Relaxed structures from a DFT study of Nb at the Σ9 (221)[1-10] symmetric tilt grain boundary in bcc Mo

They can include metastable forms and reference structures, such as a clean host or a free molecule. Learned potentials proposed many of the starting structures, and made any amorphous part.

A periodic cell (Mo143Nb), relaxed in r2SCAN with the first 21 atoms held:
144
Lattice="6.6838 6.6838 0 -6.6838 6.6838 0 0 0 25.7116" pbc="T T T"
Mo -2.228 5.874 0.525
Mo 2.228 5.874 0.525
Mo 0 12.558 0.525
Mo 0 4.36 0.55
Mo -2.228 11.044 0.55
Mo 2.228 11.044 0.55
Mo -2.228 2.847 0.97
Mo 2.228 2.847 0.97
Mo 0 9.531 0.97
Mo 0 1.44 1.784
Mo -2.228 8.124 1.784
Mo 2.228 8.124 1.784
Mo -2.228 5.255 23.908
Mo 2.228 5.255 23.908
Mo 0 11.939 23.908
Mo -4.456 6.87 24.622
Mo 0 6.87 24.622
Mo 4.456 6.87 24.622
Mo 0 1.664 24.924
Mo -2.228 8.348 24.924
Mo 2.228 8.348 24.924
Mo -4.455 6.61 2.277
Mo 0.001 6.61 2.277
Mo 4.456 6.61 2.277
Mo -2.228 5.045 2.836
Mo 2.228 5.045 2.836
Mo 0.001 11.729 2.836
Mo 0.001 3.598 3.25
Mo -2.227 10.282 3.249
Mo 2.229 10.281 3.251
Mo -4.455 8.8 3.803
Mo 0 8.799 3.802
Mo 4.457 8.799 3.802
Mo -0.001 0.646 4.366
Mo -2.228 7.329 4.365
Mo 2.227 7.328 4.365
Mo -4.455 5.827 4.873
Mo 0 5.826 4.873
Mo 4.457 5.826 4.873
Mo -2.228 4.334 5.388
Mo 2.228 4.333 5.388
Mo -0.001 11.018 5.388
Mo 0.001 2.849 5.917
Mo -2.227 9.533 5.917
Mo 2.229 9.536 5.91
Mo -4.456 8.051 6.439
Mo 0.001 8.052 6.439
Mo 4.455 8.052 6.439
Mo -2.228 6.557 6.973
Mo 2.229 6.557 6.972
Mo 0.001 13.241 6.973
Mo -4.454 5.074 7.495
Mo 0.001 5.075 7.494
Mo 4.458 5.075 7.494
Mo -2.227 3.581 8.013
Mo 2.229 3.581 8.012
Mo 0.001 10.264 8.013
Mo 0.002 2.107 8.533
Mo -2.228 8.791 8.533
Mo 2.229 8.789 8.531
Mo -4.455 7.289 9.075
Mo -0.005 7.288 9.071
Mo 4.463 7.287 9.071
Mo -2.23 5.814 9.587
Mo 2.228 5.809 9.585
Mo 0.003 12.498 9.587
Mo -0.005 4.331 10.148
Mo -2.221 11.015 10.148
Mo 2.229 11.021 10.154
Mo -2.224 2.852 10.64
Mo 2.229 2.853 10.639
Mo -0.002 9.537 10.64
Mo 0.005 1.423 11.048
Mo -2.228 8.107 11.048
Mo 2.23 8.109 10.998
Mo -4.455 6.496 11.764
Mo -0.016 6.485 11.751
Mo 4.475 6.484 11.751
Mo -2.23 5.022 12.069
Mo 2.229 5.006 12.065
Mo 0.006 11.706 12.07
Mo 0.002 0.806 13.383
Mo 2.227 2.314 13.406
Mo -2.201 2.35 13.417
Mo -2.23 7.489 13.383
Nb 2.229 7.491 13.366
Mo -0.028 9.034 13.417
Mo -0.017 3.831 13.815
Mo -2.215 10.515 13.815
Mo 2.226 10.534 13.82
Mo -2.235 5.246 14.648
Mo 0.003 11.93 14.649
Mo 2.226 5.224 14.655
Mo -0.01 6.745 15.142
Mo 4.464 6.746 15.142
Mo -4.457 6.754 15.142
Mo 0.002 1.634 15.7
Mo -2.234 8.317 15.7
Mo 2.226 8.322 15.719
Mo -2.226 3.084 16.109
Mo 2.227 3.085 16.105
Mo -0.005 9.768 16.109
Mo -4.458 4.566 16.669
Mo -0.006 4.562 16.67
Mo 4.459 4.562 16.67
Mo -2.23 6.035 17.231
Mo 2.225 6.032 17.229
Mo -0.003 12.719 17.231
Mo -4.457 7.534 17.74
Mo -0.005 7.535 17.74
Mo 4.457 7.535 17.74
Mo 0 2.345 18.249
Mo -2.232 9.029 18.249
Mo 2.226 9.026 18.244
Mo -2.23 3.828 18.781
Mo 2.227 3.829 18.78
Mo -0.001 10.512 18.781
Mo -4.458 5.31 19.302
Mo -0.002 5.311 19.302
Mo 4.453 5.311 19.302
Mo -0.001 0.119 19.839
Mo -2.229 6.803 19.839
Mo 2.227 6.803 19.837
Mo -4.456 8.286 20.359
Mo 0 8.287 20.357
Mo 4.454 8.286 20.357
Mo -0.002 3.096 20.876
Mo -2.229 9.78 20.876
Mo 2.227 9.781 20.88
Mo -2.229 4.572 21.392
Mo 2.226 4.571 21.392
Mo -0.002 11.255 21.392
Mo -4.457 6.072 21.94
Mo -0.001 6.071 21.94
Mo 4.454 6.071 21.94
Mo -0.002 0.864 22.45
Mo -2.229 7.548 22.45
Mo 2.226 7.548 22.45
Mo -2.229 2.344 23.019
Mo 2.227 2.345 23.016
Mo -0.001 9.028 23.018
Mo -0.002 3.829 23.497
Mo -2.23 10.513 23.497
Mo 2.226 10.512 23.497

A slab (Mo143Nb), relaxed in r2SCAN with the first 21 atoms held:
144
Lattice="6.6838 6.6838 0 -6.6838 6.6838 0 0 0 37.46" pbc="T T F"
Mo -2.228 5.254 17.166
Mo 2.228 5.254 17.166
Mo 0 11.938 17.166
Mo -4.456 6.879 17.912
Mo 0 6.879 17.912
Mo 4.456 6.879 17.912
Mo 0 1.674 18.195
Mo -2.228 8.359 18.195
Mo 2.228 8.358 18.195
Mo 0 4.345 19.529
Mo -2.228 5.859 19.489
Mo 2.228 5.86 19.489
Mo -2.228 11.029 19.529
Mo 2.228 11.029 19.529
Mo 0 12.543 19.489
Mo -2.228 2.831 19.951
Mo 2.228 2.831 19.951
Mo 0 9.515 19.951
Mo 0 1.417 20.765
Mo -2.228 8.102 20.765
Mo 2.228 8.101 20.765
Mo 0 0.928 6.494
Mo -2.228 7.611 6.494
Mo 2.228 7.611 6.494
Mo -2.228 2.349 6.952
Mo 2.228 2.349 6.952
Mo 0 9.033 6.952
Mo 0 3.863 7.424
Mo -2.228 10.547 7.424
Mo 2.228 10.547 7.424
Mo -2.228 5.329 7.859
Mo 2.228 5.329 7.859
Mo 0 12.013 7.859
Mo -4.456 6.791 8.299
Mo 0 6.791 8.299
Mo 4.456 6.791 8.299
Mo 0 1.587 8.869
Mo -2.228 8.271 8.869
Mo 2.228 8.271 8.869
Mo -2.228 3.065 9.407
Mo 2.228 3.065 9.407
Mo 0 9.748 9.407
Mo -4.456 4.556 9.911
Mo 0 4.556 9.911
Mo 4.456 4.556 9.911
Mo -2.228 6.049 10.45
Mo 2.228 6.049 10.45
Mo 0 12.732 10.45
Mo -4.456 7.538 10.978
Mo 0 7.538 10.978
Mo 4.456 7.538 10.978
Mo 0 2.343 11.538
Mo -2.228 9.027 11.538
Mo 2.228 9.027 11.538
Mo -2.228 3.832 12.051
Mo 2.228 3.832 12.051
Mo 0 10.516 12.051
Mo -4.456 5.325 12.56
Mo 0 5.325 12.56
Mo 4.456 5.325 12.56
Mo 0 0.122 13.099
Mo -2.228 6.806 13.099
Mo 2.228 6.806 13.099
Mo -4.456 8.283 13.627
Mo 0 8.283 13.627
Mo 4.456 8.283 13.627
Mo 0 3.094 14.129
Mo -2.228 9.777 14.129
Mo 2.228 9.777 14.129
Mo -2.228 4.567 14.645
Mo 2.228 4.567 14.645
Mo 0 11.251 14.645
Mo -4.456 6.059 15.197
Mo 0 6.059 15.197
Mo 4.456 6.059 15.197
Mo 0 0.858 15.712
Mo -2.228 7.542 15.712
Mo 2.228 7.541 15.712
Mo -2.228 2.339 16.265
Mo 2.228 2.339 16.265
Mo 0 9.022 16.265
Mo 0 3.827 16.748
Mo -2.228 10.511 16.748
Mo 2.228 10.511 16.748
Mo -4.455 6.591 21.267
Mo 0 6.592 21.268
Mo 4.455 6.591 21.267
Mo -2.229 5.026 21.813
Mo 2.229 5.026 21.813
Mo 0 11.709 21.813
Mo 0 3.575 22.228
Mo -2.228 10.258 22.23
Mo 2.227 10.258 22.229
Mo -4.457 8.778 22.796
Mo 0 8.778 22.795
Mo 4.456 8.778 22.796
Mo -0.001 0.631 23.346
Mo -2.228 7.314 23.348
Mo 2.227 7.314 23.348
Mo -0.001 5.809 23.846
Mo -4.458 5.811 23.85
Mo 4.457 5.811 23.85
Mo -2.229 4.326 24.36
Mo 2.228 4.326 24.36
Mo -0.001 11.011 24.364
Mo -0.001 2.846 24.901
Mo -2.229 9.533 24.898
Mo 2.227 9.533 24.898
Mo -4.458 8.041 25.413
Mo -0.001 8.045 25.415
Mo 4.457 8.041 25.413
Mo -2.228 6.55 25.931
Mo 2.226 6.55 25.931
Mo -0.001 13.231 25.945
Mo -4.455 5.06 26.485
Mo -0.001 5.062 26.481
Mo 4.453 5.06 26.485
Mo -2.228 3.569 27.015
Mo 2.226 3.57 27.015
Mo -0.001 10.255 27.013
Mo -0.001 2.085 27.55
Mo -2.236 8.765 27.546
Mo 2.234 8.764 27.546
Mo -4.458 7.271 28.061
Mo -0.001 7.272 28.061
Mo 4.455 7.271 28.061
Mo -2.227 5.794 28.592
Mo 2.225 5.794 28.592
Mo -0.001 12.485 28.591
Mo -0.001 4.315 29.159
Mo -2.223 11.001 29.169
Mo 2.221 11.001 29.169
Mo -2.227 2.865 29.603
Mo 2.225 2.865 29.603
Mo -0.001 9.528 29.584
Mo -2.241 8.071 30.041
Mo 2.239 8.071 30.041
Mo -0.001 1.371 30.052
Mo -4.434 6.582 30.515
Mo -0.001 6.555 30.509
Mo 4.432 6.582 30.515
Mo -2.227 5.131 30.966
Mo 2.225 5.131 30.966
Nb -0.001 11.786 31.062

A slab (Mo143Nb), relaxed in r2SCAN with the first 21 atoms held:
144
Lattice="6.6838 6.6838 0 -6.6838 6.6838 0 0 0 37.46" pbc="T T F"
Mo -2.228 5.254 17.166
Mo 2.228 5.254 17.166
Mo 0 11.938 17.166
Mo -4.456 6.879 17.912
Mo 0 6.879 17.912
Mo 4.456 6.879 17.912
Mo 0 1.674 18.195
Mo -2.228 8.359 18.195
Mo 2.228 8.358 18.195
Mo 0 4.345 19.529
Mo -2.228 5.859 19.489
Mo 2.228 5.86 19.489
Mo -2.228 11.029 19.529
Mo 2.228 11.029 19.529
Mo 0 12.543 19.489
Mo -2.228 2.831 19.951
Mo 2.228 2.831 19.951
Mo 0 9.515 19.951
Mo 0 1.417 20.765
Mo -2.228 8.102 20.765
Mo 2.228 8.101 20.765
Mo 0 0.929 6.494
Mo -2.228 7.613 6.494
Mo 2.228 7.613 6.494
Mo -2.228 2.35 6.952
Mo 2.228 2.35 6.952
Mo 0 9.034 6.952
Mo 0 3.865 7.424
Mo -2.228 10.548 7.424
Mo 2.228 10.548 7.424
Mo -2.228 5.33 7.859
Mo 2.228 5.33 7.859
Mo 0 12.014 7.859
Mo -4.456 6.792 8.299
Mo 0 6.792 8.299
Mo 4.456 6.792 8.299
Mo 0 1.588 8.868
Mo -2.228 8.272 8.869
Mo 2.228 8.272 8.869
Mo -2.228 3.066 9.406
Mo 2.228 3.066 9.406
Mo 0 9.75 9.406
Mo -4.456 4.557 9.911
Mo 0 4.557 9.911
Mo 4.456 4.557 9.911
Mo -2.228 6.049 10.45
Mo 2.228 6.05 10.45
Mo 0 12.733 10.45
Mo -4.456 7.539 10.978
Mo 0 7.539 10.978
Mo 4.456 7.539 10.978
Mo 0 2.344 11.538
Mo -2.228 9.028 11.538
Mo 2.228 9.028 11.538
Mo -2.228 3.833 12.051
Mo 2.228 3.833 12.051
Mo 0 10.517 12.051
Mo -4.456 5.326 12.56
Mo 0 5.326 12.56
Mo 4.456 5.326 12.56
Mo 0 0.123 13.099
Mo -2.228 6.807 13.099
Mo 2.228 6.807 13.099
Mo -4.456 8.284 13.627
Mo 0 8.284 13.627
Mo 4.456 8.284 13.627
Mo 0 3.094 14.129
Mo -2.228 9.778 14.129
Mo 2.228 9.778 14.129
Mo -2.228 4.568 14.645
Mo 2.228 4.568 14.645
Mo 0 11.252 14.645
Mo -4.456 6.059 15.197
Mo 0 6.059 15.197
Mo 4.456 6.059 15.197
Mo 0 0.858 15.712
Mo -2.228 7.542 15.712
Mo 2.228 7.542 15.712
Mo -2.228 2.338 16.265
Mo 2.228 2.338 16.265
Mo 0 9.022 16.265
Mo 0 3.827 16.749
Mo -2.228 10.512 16.749
Mo 2.228 10.511 16.749
Mo -4.456 6.59 21.27
Mo 0 6.591 21.27
Mo 4.456 6.591 21.27
Mo -2.229 5.024 21.811
Mo 2.228 5.025 21.811
Mo 0.001 11.708 21.811
Mo 0 3.574 22.231
Mo -2.227 10.258 22.231
Mo 2.228 10.258 22.232
Mo -4.456 8.777 22.793
Mo 0 8.777 22.795
Mo 4.456 8.777 22.795
Mo 2.228 7.312 23.349
Mo 0 0.629 23.352
Mo -2.228 7.313 23.352
Mo -4.456 5.81 23.849
Mo -0.001 5.808 23.846
Mo 4.457 5.808 23.846
Mo -2.229 4.325 24.364
Mo 2.228 4.323 24.363
Mo 0.001 11.009 24.364
Mo 0.001 2.845 24.898
Mo -2.228 9.529 24.898
Mo 2.228 9.532 24.9
Mo -4.456 8.038 25.423
Mo 0.002 8.043 25.414
Mo 4.455 8.043 25.414
Mo -2.227 6.548 25.932
Mo 2.228 6.547 25.929
Mo 0 13.232 25.932
Mo -4.456 5.061 26.489
Mo -0.001 5.06 26.485
Mo 4.458 5.06 26.485
Mo -2.226 3.569 27.013
Mo 2.228 3.57 27.009
Mo -0.001 10.253 27.013
Mo 0.002 2.079 27.55
Mo -2.229 8.763 27.55
Mo 2.228 8.769 27.552
Mo -4.456 7.271 28.064
Mo -0.001 7.268 28.057
Mo 4.457 7.268 28.057
Mo -2.239 5.792 28.609
Mo 2.228 5.798 28.594
Mo 0.012 12.476 28.609
Mo 0.011 4.312 29.154
Mo -2.238 10.996 29.154
Mo 2.228 10.995 29.168
Mo -2.228 2.848 29.596
Mo 2.228 2.861 29.602
Mo 0.001 9.532 29.596
Mo -0.006 1.394 30.043
Mo -2.222 8.077 30.043
Mo 2.229 8.065 30.045
Mo 0.004 6.558 30.513
Mo 4.453 6.559 30.513
Nb -4.456 6.589 30.635
Mo -2.149 5.082 30.965
Mo 2.228 5.133 30.971
Mo -0.079 11.766 30.965

A slab (Mo143Nb), relaxed in r2SCAN with the first 21 atoms held:
144
Lattice="6.6838 6.6838 0 -6.6838 6.6838 0 0 0 37.46" pbc="T T F"
Mo -2.228 5.254 17.166
Mo 2.228 5.254 17.166
Mo 0 11.938 17.166
Mo -4.456 6.879 17.912
Mo 0 6.879 17.912
Mo 4.456 6.879 17.912
Mo 0 1.674 18.195
Mo -2.228 8.359 18.195
Mo 2.228 8.358 18.195
Mo 0 4.345 19.529
Mo -2.228 5.859 19.489
Mo 2.228 5.86 19.489
Mo -2.228 11.029 19.529
Mo 2.228 11.029 19.529
Mo 0 12.543 19.489
Mo -2.228 2.831 19.951
Mo 2.228 2.831 19.951
Mo 0 9.515 19.951
Mo 0 1.417 20.765
Mo -2.228 8.102 20.765
Mo 2.228 8.101 20.765
Mo 0.013 0.923 6.5
Mo -2.241 7.607 6.5
Mo 2.228 7.607 6.497
Mo -2.21 2.334 6.94
Mo -0.017 9.018 6.939
Mo 2.228 2.354 6.955
Nb 2.228 10.578 7.285
Mo 0 3.867 7.42
Mo -2.227 10.551 7.42
Mo -2.205 5.348 7.876
Mo 2.228 5.324 7.865
Mo -0.022 12.031 7.875
Mo -4.456 6.807 8.318
Mo -0.001 6.795 8.302
Mo 4.457 6.794 8.302
Mo 0.002 1.596 8.877
Mo -2.23 8.28 8.877
Mo 2.228 8.272 8.87
Mo -2.243 3.073 9.394
Mo 2.228 3.077 9.409
Mo 0.016 9.757 9.394
Mo -4.456 4.562 9.913
Mo 0.003 4.558 9.917
Mo 4.453 4.558 9.917
Mo 2.228 6.057 10.45
Mo -2.226 6.055 10.458
Mo -0.002 12.739 10.458
Mo -4.456 7.546 10.985
Mo -0.002 7.545 10.98
Mo 4.458 7.545 10.98
Mo -0.003 2.351 11.538
Mo -2.225 9.035 11.538
Mo 2.228 9.032 11.538
Mo -2.227 3.836 12.051
Mo 2.228 3.835 12.057
Mo -0.001 10.52 12.051
Mo -4.456 5.327 12.553
Mo 0.003 5.331 12.56
Mo 4.454 5.331 12.56
Mo 0.001 0.125 13.101
Mo -2.229 6.809 13.101
Mo 2.228 6.811 13.098
Mo -4.456 8.286 13.627
Mo 0.001 8.287 13.627
Mo 4.456 8.287 13.627
Mo -0.001 3.096 14.132
Mo -2.226 9.78 14.132
Mo 2.228 9.781 14.128
Mo -2.229 4.571 14.642
Mo 2.228 4.57 14.646
Mo 0.001 11.255 14.642
Mo -4.456 6.063 15.201
Mo 0.001 6.062 15.198
Mo 4.455 6.062 15.198
Mo 0 0.86 15.712
Mo -2.228 7.544 15.712
Mo 2.228 7.544 15.712
Mo -2.228 2.34 16.268
Mo 2.228 2.341 16.267
Mo 0.001 9.024 16.268
Mo -0.001 3.829 16.749
Mo -2.227 10.513 16.748
Mo 2.228 10.512 16.748
Mo -4.456 6.592 21.269
Mo 0 6.592 21.269
Mo 4.456 6.592 21.269
Mo -2.228 5.027 21.813
Mo 2.228 5.027 21.813
Mo 0 11.711 21.813
Mo 0 3.576 22.23
Mo -2.228 10.26 22.23
Mo 2.228 10.26 22.23
Mo -4.456 8.78 22.795
Mo 0 8.78 22.796
Mo 4.456 8.78 22.795
Mo -0.001 0.632 23.349
Mo -2.228 7.316 23.349
Mo 2.227 7.316 23.349
Mo -4.457 5.814 23.847
Mo -0.001 5.814 23.847
Mo 4.455 5.814 23.847
Mo -2.229 4.329 24.362
Mo 2.227 4.329 24.362
Mo -0.001 11.013 24.362
Mo -0.001 2.852 24.898
Mo -2.229 9.536 24.898
Mo 2.227 9.536 24.898
Mo -4.457 8.046 25.413
Mo -0.001 8.046 25.413
Mo 4.455 8.046 25.413
Mo -2.229 6.554 25.93
Mo 2.227 6.554 25.931
Mo -0.001 13.238 25.931
Mo -4.457 5.066 26.485
Mo -0.001 5.066 26.485
Mo 4.455 5.066 26.485
Mo -2.229 3.576 27.018
Mo 2.227 3.576 27.018
Mo -0.001 10.259 27.018
Mo -0.001 2.087 27.549
Mo -2.229 8.771 27.549
Mo 2.227 8.771 27.549
Mo -4.457 7.277 28.06
Mo -0.001 7.277 28.06
Mo 4.455 7.277 28.06
Mo -2.229 5.801 28.595
Mo 2.227 5.801 28.595
Mo -0.001 12.485 28.595
Mo -0.001 4.32 29.166
Mo -2.229 11.004 29.166
Mo 2.227 11.004 29.166
Mo -2.229 2.862 29.605
Mo 2.227 2.862 29.605
Mo -0.001 9.546 29.605
Mo -0.001 1.395 30.041
Mo -2.229 8.079 30.041
Mo 2.227 8.079 30.041
Mo -4.457 6.568 30.511
Mo -0.001 6.568 30.511
Mo 4.455 6.568 30.511
Mo -2.229 5.141 30.968
Mo 2.227 5.141 30.968
Mo -0.001 11.825 30.968

A slab (Mo143Nb), relaxed in r2SCAN with the first 21 atoms held:
144
Lattice="6.6838 6.6838 0 -6.6838 6.6838 0 0 0 37.46" pbc="T T F"
Mo -2.228 5.254 17.166
Mo 2.228 5.254 17.166
Mo 0 11.938 17.166
Mo -4.456 6.879 17.912
Mo 0 6.879 17.912
Mo 4.456 6.879 17.912
Mo 0 1.674 18.195
Mo -2.228 8.359 18.195
Mo 2.228 8.358 18.195
Mo 0 4.345 19.529
Mo -2.228 5.859 19.489
Mo 2.228 5.86 19.489
Mo -2.228 11.029 19.529
Mo 2.228 11.029 19.529
Mo 0 12.543 19.489
Mo -2.228 2.831 19.951
Mo 2.228 2.831 19.951
Mo 0 9.515 19.951
Mo 0 1.417 20.765
Mo -2.228 8.102 20.765
Mo 2.228 8.101 20.765
Mo 0 0.93 6.495
Mo -2.228 7.614 6.495
Mo 2.228 7.614 6.495
Mo -2.228 2.351 6.953
Mo 2.228 2.351 6.953
Mo 0 9.035 6.953
Mo 0 3.865 7.425
Mo -2.228 10.549 7.425
Mo 2.228 10.549 7.425
Mo -2.228 5.331 7.859
Mo 2.228 5.331 7.859
Mo 0 12.015 7.859
Mo -4.456 6.792 8.3
Mo 0 6.792 8.3
Mo 4.456 6.792 8.3
Mo 0 1.589 8.869
Mo -2.228 8.273 8.869
Mo 2.228 8.273 8.869
Mo -2.228 3.066 9.407
Mo 2.228 3.066 9.407
Mo 0 9.75 9.407
Mo -4.456 4.557 9.912
Mo 0 4.557 9.912
Mo 4.456 4.557 9.912
Mo -2.228 6.05 10.451
Mo 2.228 6.05 10.451
Mo 0 12.734 10.451
Mo -4.456 7.539 10.978
Mo 0 7.54 10.978
Mo 4.456 7.54 10.978
Mo 0 2.345 11.539
Mo -2.228 9.029 11.539
Mo 2.228 9.029 11.539
Mo -2.228 3.833 12.052
Mo 2.228 3.833 12.052
Mo 0 10.517 12.052
Mo -4.456 5.326 12.56
Mo 0 5.326 12.56
Mo 4.456 5.326 12.56
Mo 0 0.123 13.099
Mo -2.228 6.807 13.099
Mo 2.228 6.807 13.099
Mo -4.456 8.284 13.627
Mo 0 8.284 13.627
Mo 4.456 8.284 13.627
Mo 0 3.094 14.13
Mo -2.228 9.778 14.13
Mo 2.228 9.778 14.13
Mo -2.228 4.568 14.645
Mo 2.228 4.568 14.645
Mo 0 11.252 14.645
Mo -4.456 6.059 15.197
Mo 0 6.059 15.197
Mo 4.456 6.059 15.197
Mo 0 0.858 15.712
Mo -2.228 7.542 15.712
Mo 2.228 7.542 15.712
Mo -2.228 2.339 16.265
Mo 2.228 2.339 16.265
Mo 0 9.023 16.265
Mo 0 3.828 16.748
Mo -2.228 10.512 16.748
Mo 2.228 10.511 16.749
Mo -4.456 6.592 21.265
Mo 0 6.59 21.269
Mo 4.456 6.59 21.269
Mo -2.229 5.026 21.814
Mo 2.228 5.024 21.812
Mo 0.002 11.71 21.814
Mo 0 3.574 22.229
Mo -2.227 10.258 22.229
Mo 2.228 10.258 22.231
Mo -4.456 8.775 22.797
Mo 0 8.778 22.796
Mo 4.456 8.778 22.796
Mo 0.001 0.628 23.35
Mo -2.228 7.312 23.35
Mo 2.228 7.314 23.35
Mo 0.001 5.81 23.848
Mo 4.455 5.81 23.848
Mo -4.456 5.807 23.855
Mo -2.226 4.323 24.361
Mo 2.228 4.325 24.359
Mo -0.001 11.007 24.361
Mo 0 2.847 24.898
Mo -2.228 9.531 24.898
Mo 2.228 9.53 24.899
Mo -4.456 8.045 25.412
Mo -0.001 8.042 25.414
Mo 4.457 8.042 25.414
Mo -2.227 6.55 25.931
Mo 2.228 6.55 25.936
Mo 0 13.233 25.931
Mo -4.456 5.065 26.476
Mo 0.001 5.061 26.483
Mo 4.456 5.061 26.483
Mo -2.229 3.567 27.021
Mo 2.228 3.569 27.014
Mo 0.001 10.25 27.021
Mo 0.005 2.082 27.545
Mo -2.232 8.766 27.545
Mo 2.228 8.758 27.548
Mo -4.456 7.267 28.069
Mo -0.006 7.265 28.065
Mo 4.462 7.265 28.064
Mo -2.221 5.801 28.598
Mo 2.228 5.788 28.598
Mo -0.006 12.485 28.598
Mo -0.001 4.314 29.161
Mo -2.227 10.998 29.161
Nb 2.228 10.982 29.23
Mo -2.189 2.829 29.622
Mo 2.228 2.867 29.605
Mo -0.038 9.513 29.622
Mo 0.008 1.391 30.046
Mo 2.228 8.045 30.042
Mo -2.235 8.075 30.046
Mo -4.456 6.626 30.546
Mo 0.012 6.552 30.524
Mo 4.445 6.552 30.524
Mo 2.228 5.11 30.976
Mo -2.201 5.153 30.97
Mo -0.027 11.837 30.97
